Relaxed crystal structures

CdZn3Se4 (P-43m), relaxed in r2SCAN:
{"group": "P-43m", "cell": {"a": 5.783}, "sites": [["Cd", "1a", 0, 0, 0], ["Zn", "3c", 0, 0.5, 0.5], ["Se", "4e", 0.2615, 0.2615, 0.2615]]}

MgZn3S4 (P-43m), relaxed in r2SCAN:
{"group": "P-43m", "cell": {"a": 5.458}, "sites": [["Mg", "1a", 0, 0, 0], ["Zn", "3c", 0, 0.5, 0.5], ["S", "4e", 0.2562, 0.2562, 0.2562]]}

Cd3ZnSe4 (P-43m), relaxed in r2SCAN:
{"group": "P-43m", "cell": {"a": 6.014}, "sites": [["Cd", "3c", 0, 0.5, 0.5], ["Zn", "1a", 0, 0, 0], ["Se", "4e", 0.2376, 0.2376, 0.2376]]}
